Relaxed structures: I4/mmm Na4OI2(001) on P31c Si3N4(10-10)

6 cells of Na4OI2(001) on 3 of Si3N4(10-10), with [010] along [1-213]; the film is strained by +4.2% and −1.5% in the plane and −0.5% along its normal. The learned potential PET-MAD placed the film on the substrate, for up to three pairs of terminations. DFT then relaxed up to 6 Å on each side of the interface, with the rest of the substrate held and the rest of the film rigid, and the same atoms of each slab alone.

The interface (36 I, 144 N, 72 Na, 18 O and 108 Si atoms), relaxed in r2SCAN+rVV10:
378
Lattice="5.6136 7.7442 0 -11.2272 7.7442 0 0 0 56" pbc="T T F"
Si -0.043 0.753 6.958
Si -5.657 8.497 6.958
Si -0.043 8.497 6.958
N -9.63 8.797 7.1
N -4.016 8.797 7.1
N 1.598 8.797 7.1
N -3.425 3.832 7.235
N 2.188 3.832 7.235
N -3.425 11.576 7.235
N -1.338 1.631 7.43
N -5.534 6.882 7.45
N 0.08 6.882 7.45
N -6.952 9.376 7.43
N -1.338 9.376 7.43
N -5.534 14.626 7.45
Si -2.974 2.337 7.582
Si -8.588 10.081 7.582
Si -2.974 10.081 7.582
N -8.276 6.314 7.807
N -2.663 6.314 7.807
N 2.951 6.314 7.807
Si -9.547 7.311 8.061
Si -3.933 7.311 8.061
Si 1.681 7.311 8.061
Si -2.955 4.718 8.55
Si 2.659 4.718 8.55
Si -6.773 6.425 8.569
Si -1.159 6.425 8.569
Si 4.455 6.425 8.569
Si -2.955 12.462 8.55
Si -1.208 1.581 9.248
N -6.881 4.861 9.246
N -1.267 4.861 9.246
Si -6.821 9.325 9.248
Si -1.208 9.325 9.248
N -6.881 12.605 9.246
N -2.721 2.305 9.399
N -8.334 10.049 9.399
N -2.721 10.049 9.399
N 0.167 2.429 9.737
N -9.642 7.73 9.73
N -6.766 7.704 9.744
N -4.028 7.73 9.73
N -1.152 7.704 9.744
N 1.585 7.73 9.73
N 4.462 7.704 9.744
N -5.447 10.174 9.737
N 0.167 10.174 9.737
N -4.146 4.974 9.864
N 1.467 4.974 9.864
N -4.146 12.718 9.864
Si -5.645 4.106 10.175
Si -0.031 4.106 10.175
Si -5.645 11.85 10.175
Si -9.627 9.355 10.261
Si -4.014 9.355 10.261
Si 1.6 9.356 10.261
Si -3.997 6.413 10.814
Si 1.617 6.413 10.814
Si -3.997 14.157 10.814
Si -6.785 7.4 11.416
Si -1.172 7.4 11.416
Si 4.442 7.4 11.416
N -8.209 6.502 11.812
N -5.39 6.506 11.835
N -2.595 6.502 11.812
N 0.223 6.506 11.835
N 3.018 6.502 11.812
N -5.39 14.25 11.835
N -0.316 3.872 11.907
N -5.929 11.616 11.907
N -0.316 11.616 11.907
N -9.697 9.431 11.983
N -4.083 9.431 11.983
N 1.53 9.431 11.983
N -1.277 1.158 12.288
N -6.89 8.902 12.288
N -1.277 8.902 12.288
Si -0.001 2.301 12.558
Si -5.615 10.045 12.558
Si -0.001 10.045 12.558
Si -5.615 5.221 12.942
Si -0.001 5.221 12.942
Si -5.615 12.966 12.942
Si -8.422 9.093 13.108
Si -2.808 9.093 13.108
Si 2.806 9.093 13.108
Si -8.422 6.173 13.492
Si -2.808 6.173 13.492
Si 2.806 6.173 13.492
N -4.083 5.03 13.762
N 1.53 5.03 13.762
N -4.083 12.774 13.762
N -6.89 5.559 14.067
N -1.277 5.559 14.067
N -8.736 7.744 14.143
N -3.123 7.744 14.143
N 2.491 7.744 14.143
N -6.89 13.303 14.067
N 0.218 2.664 14.245
N -5.396 10.409 14.245
N 0.218 10.409 14.245
N -2.589 2.628 14.265
N -8.203 10.372 14.265
N -2.589 10.372 14.265
Si -3.973 3.558 14.679
Si 1.64 3.558 14.679
Si -3.973 11.303 14.679
Si -1.166 2.557 15.257
Si -6.78 10.301 15.257
Si -1.166 10.301 15.257
Si -6.78 5.501 15.8
Si -1.166 5.501 15.8
Si -8.422 7.966 15.829
Si -2.808 7.966 15.829
Si 2.806 7.966 15.829
Si -6.78 13.245 15.8
N -1.277 1.028 16.073
N -6.89 8.772 16.073
N -1.277 8.772 16.073
N -3.97 3.872 16.378
N -1.163 3.872 16.378
N 1.644 3.872 16.378
N -8.203 6.324 16.357
N -5.396 6.324 16.399
N -2.589 6.324 16.357
N 0.218 6.324 16.399
N 3.025 6.324 16.357
N -6.777 11.616 16.378
N -3.97 11.616 16.378
N -1.163 11.616 16.378
N -5.396 14.068 16.399
N -9.697 8.772 16.683
N -4.083 8.772 16.683
N 1.53 8.772 16.683
Si -0.001 0.222 16.928
Si -5.615 7.966 16.928
Si -0.001 7.966 16.928
Si -3.973 5.501 16.956
Si 1.64 5.501 16.956
Si -3.973 13.245 16.956
Si 1.64 2.557 17.5
Si -3.973 10.301 17.5
Si 1.64 10.301 17.5
Si -1.166 3.558 18.078
Si -6.78 11.303 18.078
Si -1.166 11.303 18.078
N 0.218 2.628 18.491
N -2.589 2.664 18.512
N -8.203 10.409 18.512
N -5.396 10.372 18.491
N -2.589 10.409 18.512
N 0.218 10.372 18.491
N -5.929 7.744 18.614
N -0.316 7.744 18.614
N 5.298 7.744 18.614
N -4.083 5.559 18.689
N 1.53 5.559 18.689
N -4.083 13.303 18.689
N -6.89 5.03 18.994
N -1.277 5.03 18.994
N -6.89 12.774 18.994
Si -5.615 6.173 19.265
Si -0.001 6.173 19.265
Si -5.615 13.917 19.265
Si -0.001 1.349 19.649
Si -5.615 9.093 19.649
Si -0.001 9.093 19.649
Si -2.808 5.221 19.814
Si 2.806 5.221 19.814
Si -2.808 12.966 19.814
Si -2.808 2.301 20.198
Si -8.422 10.045 20.198
Si -2.808 10.045 20.198
N -9.697 8.902 20.469
N -4.083 8.902 20.469
N 1.53 8.902 20.469
N -1.252 1.724 20.78
N -6.872 9.458 20.777
N -1.254 9.469 20.774
N -3.113 3.884 20.881
N 2.518 3.882 20.881
N -8.195 6.505 20.936
N -5.401 6.508 20.95
N -2.582 6.508 20.925
N 0.216 6.503 20.943
N 3.035 6.51 20.93
N -3.104 11.628 20.883
N -5.402 14.257 20.949
Si 1.638 7.403 21.346
Si -9.589 7.407 21.355
Si -3.975 7.402 21.353
Si -1.186 6.416 21.939
Si -6.801 6.419 21.956
Si 4.427 6.428 21.959
Si -1.186 1.632 22.507
Si -6.808 9.37 22.502
Si -1.184 9.383 22.497
Si -2.829 4.112 22.597
Si 2.8 4.109 22.599
Si -2.829 11.857 22.603
N -6.938 4.976 22.92
N -1.331 4.974 22.9
N -6.942 12.734 22.922
N -2.614 2.447 23.027
N -9.565 7.72 23.028
N -6.843 7.739 23.035
N -3.941 7.701 23.029
N -1.221 7.745 23.004
N 1.647 7.706 23.018
N 4.395 7.752 23.041
N -8.236 10.186 23.039
N -2.616 10.188 23.035
N 0.095 2.322 23.406
N -5.5 10.039 23.36
N 0.129 10.073 23.356
N 1.546 4.865 23.509
Si 1.655 9.323 23.549
N -4.037 4.885 23.569
Si -9.593 9.334 23.576
Si -3.972 9.32 23.554
N -4.05 12.627 23.552
Si -5.723 4.719 24.197
Si -0.112 4.666 24.16
Si 1.634 6.436 24.197
Si -3.963 6.476 24.243
Si -5.744 12.471 24.227
Si -3.968 14.212 24.218
Si 4.444 7.325 24.72
Si -6.767 7.354 24.71
Si -1.149 7.353 24.668
N 0.099 6.292 24.942
N -5.499 6.32 24.959
N -5.484 14.076 24.968
Si -0.107 10.039 25.146
Si -0.163 2.256 25.224
Si -5.751 10.046 25.163
N 2.875 6.845 25.296
N -9.741 9.339 25.343
N -4.111 9.356 25.32
N 1.525 9.38 25.319
N -8.335 6.864 25.367
N -2.721 6.915 25.385
N -0.535 3.808 25.544
N -6.162 11.557 25.543
N -1.189 8.812 25.594
N -0.534 11.556 25.554
N -6.836 8.805 25.69
N -1.253 1.017 25.759
Si 2.686 8.4 26.022
Si -8.486 8.48 26.037
Si -2.819 8.563 26.022
Na -1.835 5.193 26.768
Na -2.124 12.655 26.805
I 1.641 7.723 28.29
I -2.679 9.376 28.436
I -8.937 8.475 28.534
I -5.261 6.013 28.644
Na 1.848 4.107 28.748
Na 4.749 7.842 28.821
Na -5.793 9.232 28.811
Na 0.882 10.741 28.803
I -6.243 12.435 28.793
I -1.434 3.251 28.925
O 1.783 4.071 31.015
Na -3.301 4.803 30.996
Na -0.156 5.316 31.03
Na -7.085 7.169 31.045
Na -3.846 7.819 31.011
O -5.713 9.189 31.041
O 0.805 10.469 31.016
Na -4.27 11.197 31.015
Na -1.003 11.873 31.046
Na -4.755 14.226 31.028
Na 3.258 5.974 31.104
O 4.656 7.914 31.064
Na -0.603 8.541 31.082
Na 2.753 9.246 31.099
Na -7.498 10.589 31.118
Na 0.39 2.122 31.174
O -1.914 6.665 31.167
O -2.874 13.055 31.164
Na 1.801 4.048 33.329
Na -1.942 6.629 33.329
Na 4.608 7.92 33.329
Na -5.684 9.211 33.329
Na 0.865 10.501 33.329
Na -2.877 13.083 33.329
I -1.473 3.403 33.465
I -5.216 5.984 33.465
I 1.333 7.275 33.465
I -8.958 8.566 33.465
I -2.409 9.857 33.465
I -6.151 12.438 33.465
I 1.801 4.049 36.534
I -1.941 6.63 36.534
I 4.608 7.921 36.534
I -5.684 9.211 36.534
I 0.866 10.502 36.534
I -2.877 13.084 36.534
Na -1.474 3.403 36.67
Na -5.216 5.984 36.67
Na 1.333 7.275 36.67
Na -8.959 8.566 36.67
Na -2.409 9.856 36.67
Na -6.152 12.438 36.67
Na 0.397 2.111 38.916
O -1.473 3.403 38.916
Na -3.345 4.693 38.916
Na -0.072 5.34 38.916
O -5.216 5.984 38.916
Na 3.204 5.983 38.916
Na -7.088 7.274 38.916
O 1.333 7.275 38.916
Na -3.814 7.921 38.916
O -8.958 8.566 38.916
Na -0.538 8.565 38.916
Na 2.735 9.212 38.916
O -2.409 9.856 38.916
Na -7.556 10.502 38.916
Na -4.281 11.146 38.916
Na -1.007 11.793 38.916
O -6.151 12.438 38.916
Na -4.75 14.375 38.916
Na -1.474 3.403 41.162
Na -5.216 5.984 41.162
Na 1.333 7.275 41.162
Na -8.959 8.565 41.162
Na -2.409 9.856 41.162
Na -6.152 12.438 41.162
I 1.801 4.048 41.298
I -1.941 6.63 41.298
I 4.608 7.92 41.298
I -5.684 9.211 41.298
I 0.866 10.502 41.298
I -2.877 13.083 41.298
I -1.474 3.403 44.367
I -5.216 5.985 44.367
I 1.333 7.276 44.367
I -8.958 8.566 44.367
I -2.409 9.857 44.367
I -6.152 12.438 44.367
Na 1.801 4.048 44.504
Na -1.942 6.63 44.504
Na 4.608 7.92 44.504
Na -5.684 9.211 44.504
Na 0.865 10.502 44.504
Na -2.877 13.083 44.504
Na 0.402 2.118 46.745
O 1.804 4.048 46.739
Na -3.341 4.699 46.745
Na -0.074 5.333 46.736
Na 3.209 5.99 46.745
O -1.939 6.63 46.739
Na -7.083 7.281 46.745
Na -3.816 7.915 46.736
O 4.61 7.921 46.739
Na -0.534 8.572 46.745
O -5.681 9.211 46.739
Na 2.733 9.205 46.736
Na -7.559 10.496 46.736
O 0.868 10.502 46.739
Na -4.276 11.153 46.745
Na -1.009 11.787 46.736
O -2.875 13.083 46.739
Na -4.752 14.368 46.736
Na 1.802 4.046 48.962
Na -1.94 6.627 48.962
Na 4.609 7.918 48.962
Na -5.683 9.209 48.962
Na 0.866 10.499 48.962
Na -2.876 13.081 48.962
I -1.474 3.403 49.14
I -5.217 5.985 49.14
I 1.332 7.275 49.14
I -8.959 8.566 49.14
I -2.41 9.857 49.14
I -6.153 12.438 49.14

The strained slab of I4/mmm Na4OI2(001) alone (36 I, 72 Na and 18 O atoms), relaxed in r2SCAN+rVV10:
126
Lattice="5.6136 7.7442 0 -11.2272 7.7442 0 0 0 33.6" pbc="T T F"
I -1.465 3.397 6.576
I -5.207 5.979 6.576
I 1.342 7.269 6.576
I -8.949 8.56 6.576
I -2.4 9.851 6.576
I -6.143 12.432 6.576
Na 1.81 4.041 6.752
Na -1.933 6.623 6.752
Na 4.617 7.913 6.752
Na -5.675 9.204 6.752
Na 0.874 10.495 6.752
Na -2.868 13.076 6.752
Na 0.406 2.108 8.974
O 1.811 4.045 8.977
Na -3.336 4.69 8.974
Na -0.062 5.332 8.979
Na 3.213 5.981 8.974
O -1.931 6.626 8.977
Na -7.079 7.271 8.974
Na -3.805 7.913 8.979
O 4.618 7.917 8.977
Na -0.529 8.562 8.974
O -5.674 9.207 8.977
Na 2.745 9.204 8.979
Na -7.547 10.495 8.979
O 0.876 10.498 8.977
Na -4.272 11.143 8.974
Na -0.998 11.785 8.979
O -2.867 13.079 8.977
Na -4.74 14.367 8.979
Na 1.81 4.042 11.213
Na -1.932 6.624 11.213
Na 4.617 7.914 11.213
Na -5.675 9.205 11.213
Na 0.874 10.496 11.213
Na -2.868 13.077 11.213
I -1.464 3.397 11.35
I -5.207 5.979 11.35
I 1.343 7.269 11.35
I -8.949 8.56 11.35
I -2.4 9.851 11.35
I -6.142 12.432 11.35
I 1.81 4.043 14.418
I -1.932 6.624 14.418
I 4.617 7.915 14.418
I -5.675 9.206 14.418
I 0.875 10.496 14.418
I -2.868 13.078 14.418
Na -1.465 3.397 14.555
Na -5.207 5.979 14.555
Na 1.342 7.269 14.555
Na -8.95 8.56 14.555
Na -2.4 9.851 14.555
Na -6.143 12.432 14.555
Na 0.406 2.106 16.8
O -1.464 3.397 16.801
Na -3.336 4.687 16.8
Na -0.062 5.334 16.8
O -5.207 5.979 16.801
Na 3.213 5.978 16.8
Na -7.079 7.268 16.8
O 1.343 7.269 16.801
Na -3.805 7.915 16.8
O -8.949 8.56 16.801
Na -0.529 8.559 16.8
Na 2.744 9.206 16.8
O -2.4 9.851 16.801
Na -7.547 10.497 16.8
Na -4.272 11.14 16.8
Na -0.998 11.788 16.8
O -6.142 12.432 16.801
Na -4.74 14.369 16.8
Na -1.465 3.397 19.047
Na -5.207 5.978 19.047
Na 1.342 7.269 19.047
Na -8.95 8.56 19.047
Na -2.4 9.85 19.047
Na -6.143 12.432 19.047
I 1.81 4.043 19.183
I -1.932 6.624 19.183
I 4.617 7.915 19.183
I -5.674 9.205 19.183
I 0.875 10.496 19.183
I -2.868 13.078 19.183
I -1.464 3.398 22.252
I -5.207 5.979 22.252
I 1.342 7.27 22.252
I -8.949 8.56 22.252
I -2.4 9.851 22.252
I -6.142 12.432 22.252
Na 1.81 4.042 22.388
Na -1.933 6.624 22.388
Na 4.617 7.915 22.388
Na -5.675 9.205 22.388
Na 0.874 10.496 22.388
Na -2.868 13.077 22.388
Na 0.411 2.112 24.63
O 1.813 4.043 24.623
Na -3.331 4.694 24.63
Na -0.065 5.328 24.621
Na 3.218 5.984 24.63
O -1.93 6.624 24.623
Na -7.074 7.275 24.63
Na -3.807 7.909 24.621
O 4.619 7.915 24.623
Na -0.525 8.566 24.63
O -5.672 9.206 24.623
Na 2.742 9.2 24.621
Na -7.55 10.49 24.621
O 0.877 10.496 24.623
Na -4.267 11.147 24.63
Na -1 11.781 24.621
O -2.865 13.078 24.623
Na -4.743 14.362 24.621
Na 1.811 4.04 26.846
Na -1.931 6.622 26.846
Na 4.618 7.912 26.846
Na -5.674 9.203 26.846
Na 0.876 10.494 26.846
Na -2.867 13.075 26.846
I -1.465 3.397 27.024
I -5.208 5.979 27.024
I 1.341 7.27 27.024
I -8.95 8.56 27.024
I -2.401 9.851 27.024
I -6.143 12.432 27.024

The interface (36 I, 144 N, 72 Na, 18 O and 108 Si atoms), relaxed in r2SCAN+rVV10:
378
Lattice="5.6136 7.7442 0 -11.2272 7.7442 0 0 0 57.6" pbc="T T F"
N -4.771 6.242 7.25
N 0.843 6.242 7.25
N -4.771 13.986 7.25
N -9.709 9.035 7.433
N -4.096 9.035 7.433
N 1.518 9.035 7.433
N -2.829 3.973 7.831
N 2.784 3.973 7.831
N -2.829 11.717 7.831
Si -10.549 7.752 7.941
Si -4.936 7.752 7.941
Si 0.678 7.752 7.941
Si -3.775 5.329 8.133
Si 1.839 5.329 8.133
Si -3.774 13.073 8.133
Si 1.753 2.566 8.442
Si -3.86 10.31 8.442
Si 1.753 10.31 8.442
Si -1.454 3.574 9.1
Si -7.068 11.318 9.1
Si -1.454 11.318 9.1
N 0.137 2.799 9.338
N -5.476 10.543 9.338
N 0.137 10.543 9.338
N -5.782 7.744 9.483
N -0.168 7.744 9.483
N 5.445 7.744 9.483
N -2.599 2.407 9.64
N -8.212 10.151 9.64
N -2.599 10.151 9.64
N -4.07 5.553 9.806
N 1.544 5.553 9.806
N -4.07 13.297 9.806
N -6.954 5.07 10.005
N -1.34 5.07 10.005
N -6.954 12.814 10.005
Si -5.631 6.179 10.26
Si -0.017 6.179 10.26
Si -5.631 13.924 10.26
Si -0.034 1.431 10.528
Si -5.647 9.175 10.528
Si -0.034 9.175 10.528
Si -2.817 5.232 10.923
Si 2.796 5.232 10.923
Si -2.817 12.976 10.923
Si -2.828 2.238 11.29
Si -8.442 9.982 11.29
Si -2.828 9.982 11.29
N -9.785 8.925 11.502
N -4.171 8.925 11.502
N 1.443 8.925 11.502
N -1.266 1.651 11.789
N -6.88 9.395 11.789
N -1.266 9.395 11.789
N -3.12 3.848 11.894
N 2.494 3.848 11.894
N -5.433 6.541 11.948
N 0.181 6.541 11.948
N -3.12 11.592 11.894
N -5.433 14.285 11.948
N -8.233 6.516 12.043
N -2.62 6.516 12.043
N 2.994 6.516 12.043
Si -9.64 7.454 12.404
Si -4.027 7.454 12.404
Si 1.587 7.454 12.404
Si -6.78 6.429 12.99
Si -1.166 6.429 12.99
Si 4.447 6.429 12.99
Si -1.166 1.629 13.533
Si -6.78 9.373 13.533
Si -1.166 9.373 13.533
Si -2.808 4.094 13.562
Si 2.806 4.094 13.562
Si -2.808 11.838 13.562
N -6.89 4.9 13.806
N -1.277 4.9 13.806
N -6.89 12.644 13.806
N -2.589 2.452 14.09
N 0.218 2.452 14.132
N -9.584 7.744 14.111
N -6.777 7.744 14.111
N -3.97 7.744 14.111
N -1.163 7.744 14.111
N 1.644 7.744 14.111
N 4.45 7.744 14.111
N -8.203 10.196 14.09
N -5.396 10.196 14.132
N -2.589 10.196 14.09
N 0.218 10.196 14.132
N -4.083 4.9 14.416
N 1.53 4.9 14.416
N -4.083 12.644 14.416
Si -5.615 4.094 14.661
Si -0.001 4.094 14.661
Si -9.587 9.373 14.689
Si -3.973 9.373 14.689
Si 1.64 9.373 14.689
Si -5.615 11.838 14.661
Si -3.973 6.429 15.233
Si 1.64 6.429 15.233
Si -3.973 14.173 15.233
Si -6.78 7.431 15.811
Si -1.166 7.431 15.811
Si 4.447 7.431 15.811
N -8.203 6.536 16.245
N -5.396 6.5 16.224
N -2.589 6.536 16.245
N 0.218 6.5 16.224
N 3.024 6.536 16.245
N -5.396 14.244 16.224
N -0.316 3.872 16.347
N -5.929 11.616 16.347
N -0.316 11.616 16.347
N -9.697 9.431 16.422
N -4.083 9.431 16.422
N 1.53 9.431 16.422
N -1.277 1.158 16.727
N -6.89 8.902 16.727
N -1.277 8.902 16.727
Si -0.001 2.301 16.998
Si -5.615 10.045 16.998
Si -0.001 10.045 16.998
Si -5.615 5.221 17.382
Si -0.001 5.221 17.382
Si -5.615 12.966 17.382
Si -8.422 9.093 17.547
Si -2.808 9.093 17.547
Si 2.806 9.093 17.547
Si -8.422 6.173 17.931
Si -2.808 6.173 17.931
Si 2.806 6.173 17.931
N -4.083 5.03 18.202
N 1.53 5.03 18.202
N -4.083 12.774 18.202
N -6.89 5.559 18.507
N -1.277 5.559 18.507
N -6.89 13.303 18.507
N -8.736 7.744 18.582
N -3.123 7.744 18.582
N 2.491 7.744 18.582
N -2.589 2.628 18.705
N 0.218 2.664 18.684
N -8.203 10.372 18.705
N -5.396 10.409 18.684
N -2.589 10.372 18.705
N 0.218 10.409 18.684
Si -3.973 3.558 19.118
Si 1.64 3.558 19.118
Si -3.973 11.303 19.118
Si -1.166 2.557 19.696
Si -6.78 10.301 19.696
Si -1.166 10.301 19.696
Si -6.78 5.501 20.24
Si -1.166 5.501 20.24
Si -6.78 13.245 20.24
Si -8.422 7.966 20.268
Si -2.808 7.966 20.268
Si 2.806 7.966 20.268
N -1.277 1.028 20.513
N -6.89 8.772 20.513
N -1.277 8.772 20.513
N -3.97 3.872 20.818
N -1.163 3.872 20.818
N 1.644 3.872 20.818
N -8.203 6.324 20.797
N -5.396 6.324 20.839
N -2.589 6.324 20.797
N 0.218 6.324 20.839
N 3.025 6.324 20.797
N -6.777 11.616 20.818
N -3.97 11.616 20.818
N -1.163 11.616 20.818
N -5.396 14.068 20.839
N -9.697 8.772 21.123
N -4.083 8.772 21.123
N 1.53 8.772 21.123
Si -0.001 0.222 21.367
Si -3.973 5.501 21.396
Si 1.64 5.501 21.396
Si -5.615 7.966 21.367
Si -0.001 7.966 21.367
Si -3.973 13.245 21.396
Si 1.612 2.565 21.94
Si -4.005 10.31 21.934
Si 1.606 10.308 21.931
Si -1.24 3.578 22.524
Si -6.864 11.325 22.532
Si -1.238 11.326 22.526
N 0.162 2.638 22.893
N -5.447 10.397 22.892
N 0.168 10.388 22.904
N -2.648 2.662 22.967
N -5.927 7.737 23.037
N -0.318 7.723 23.041
N 5.303 7.71 23.035
N -8.274 10.425 22.999
N -2.645 10.412 22.981
N -4.085 5.527 23.132
N 1.526 5.531 23.148
N -4.085 13.261 23.135
N -6.986 5.06 23.425
N -1.377 5.053 23.432
N -7 12.792 23.445
Si -5.646 6.126 23.623
Si -0.035 6.114 23.648
Si -5.651 13.844 23.644
Si -0.025 1.346 24.01
Si -5.647 9.12 24.021
Si -0.028 9.097 24.025
Si -2.862 5.313 24.383
Si 2.745 5.282 24.423
Si -2.856 13.052 24.385
Si -2.841 2.288 24.645
Si -8.471 10.08 24.703
Si -2.838 10.054 24.667
N -9.782 8.941 24.939
N 1.454 8.933 24.944
N -4.164 8.965 24.946
N -1.295 1.649 25.119
N -6.893 9.463 25.139
N -1.279 9.42 25.159
N -5.405 6.31 25.267
N 0.174 6.301 25.308
N -5.4 13.993 25.29
N -3.009 3.865 25.407
N -2.978 11.624 25.435
N 2.547 3.886 25.475
N 2.927 6.637 25.643
N -8.299 6.66 25.588
N -2.697 6.676 25.587
Si -9.892 7.441 25.842
Si -4.282 7.471 25.843
Si 1.348 7.437 25.857
Si -6.682 6.454 26.432
Si 4.571 6.351 26.503
Si -1.099 6.456 26.492
Si -0.958 1.431 26.785
Si -6.673 9.216 26.819
Si -0.983 9.21 26.839
Si -2.166 3.896 26.913
Si -2.11 11.652 26.938
N -0.02 0.065 27.083
N -5.702 7.852 27.096
N -0.026 7.85 27.145
Si -8.04 11.64 27.152
N -6.806 5.141 27.418
N -1.392 5.182 27.5
N -6.869 12.777 27.47
N -7.851 10.008 27.607
N -1.881 2.439 27.652
N -2.005 10.155 27.68
I 1.487 4.536 29.11
I -4.783 3.309 29.794
I -3.214 13.73 29.925
Na -1.65 3.885 29.959
Na -5.514 6.526 29.951
I -2.247 7.242 29.993
Na 1.027 7.862 30.011
Na -8.986 9.184 29.955
Na -6.337 12.965 29.959
I -5.675 9.831 30.12
Na -2.537 10.397 30.075
I 4.303 8.313 30.232
O -1.635 3.971 32.244
Na -3.553 5.244 32.201
O -9.131 9.182 32.237
Na 0.163 2.599 32.289
Na -0.351 5.913 32.312
O -5.441 6.516 32.254
Na 2.992 6.531 32.333
Na -7.281 7.843 32.271
O 1.074 7.765 32.263
Na -4.004 8.468 32.306
Na -0.75 9.118 32.307
Na 2.506 9.77 32.265
O -2.557 10.457 32.312
Na -7.704 11.044 32.314
Na -4.461 11.728 32.289
Na -1.203 12.364 32.268
O -6.395 12.955 32.284
Na -4.95 14.91 32.271
Na -1.677 3.957 34.527
Na -5.419 6.538 34.527
Na 1.13 7.829 34.527
Na -9.162 9.119 34.527
Na -2.613 10.41 34.527
Na -6.355 12.991 34.527
I 1.598 4.602 34.663
I -2.144 7.184 34.663
I 4.405 8.474 34.663
I -5.887 9.765 34.663
I 0.662 11.056 34.663
I -3.08 13.637 34.663
I -1.677 3.957 37.732
I -5.419 6.539 37.732
I 1.13 7.829 37.732
I -9.162 9.12 37.732
I -2.612 10.411 37.732
I -6.355 12.992 37.732
Na 1.598 4.602 37.868
Na -2.145 7.183 37.868
Na 4.404 8.474 37.868
Na -5.887 9.765 37.868
Na 0.662 11.055 37.868
Na -3.08 13.637 37.868
Na 0.193 2.667 40.114
O 1.598 4.602 40.114
Na -3.549 5.248 40.114
Na -0.274 5.892 40.114
Na 3 6.539 40.114
O -2.144 7.184 40.114
Na -7.292 7.83 40.114
Na -4.016 8.473 40.114
O 4.405 8.474 40.114
Na -0.742 9.12 40.114
O -5.887 9.765 40.114
Na 2.533 9.764 40.114
Na -7.759 11.055 40.114
O 0.662 11.056 40.114
Na -4.485 11.702 40.114
Na -1.209 12.345 40.114
O -3.08 13.637 40.114
Na -4.952 14.927 40.114
Na 1.598 4.602 42.36
Na -2.145 7.183 42.36
Na 4.404 8.474 42.36
Na -5.887 9.765 42.36
Na 0.662 11.055 42.36
Na -3.08 13.637 42.36
I -1.677 3.957 42.496
I -5.419 6.538 42.496
I 1.13 7.829 42.496
I -9.161 9.12 42.496
I -2.612 10.41 42.496
I -6.354 12.992 42.496
I 1.598 4.603 45.565
I -2.144 7.184 45.565
I 4.405 8.475 45.565
I -5.887 9.765 45.565
I 0.662 11.056 45.565
I -3.08 13.637 45.565
Na -1.677 3.957 45.702
Na -5.419 6.538 45.702
Na 1.13 7.829 45.702
Na -9.162 9.119 45.702
Na -2.613 10.41 45.702
Na -6.355 12.992 45.702
Na 0.191 2.66 47.934
O -1.674 3.957 47.936
Na -3.552 5.242 47.934
Na -0.269 5.899 47.943
O -5.417 6.538 47.936
Na 2.998 6.532 47.934
Na -7.294 7.823 47.934
O 1.132 7.829 47.936
Na -4.011 8.48 47.943
O -9.159 9.12 47.936
Na -0.745 9.114 47.934
Na 2.538 9.771 47.943
O -2.61 10.41 47.936
Na -7.754 11.061 47.943
Na -4.487 11.695 47.934
Na -1.205 12.352 47.943
O -6.352 12.992 47.936
Na -4.947 14.933 47.943
Na -1.676 3.954 50.159
Na -5.418 6.536 50.159
Na 1.131 7.826 50.159
Na -9.161 9.117 50.159
Na -2.611 10.408 50.159
Na -6.354 12.989 50.159
I 1.597 4.602 50.338
I -2.146 7.184 50.338
I 4.404 8.475 50.338
I -5.888 9.765 50.338
I 0.661 11.056 50.338
I -3.081 13.637 50.338
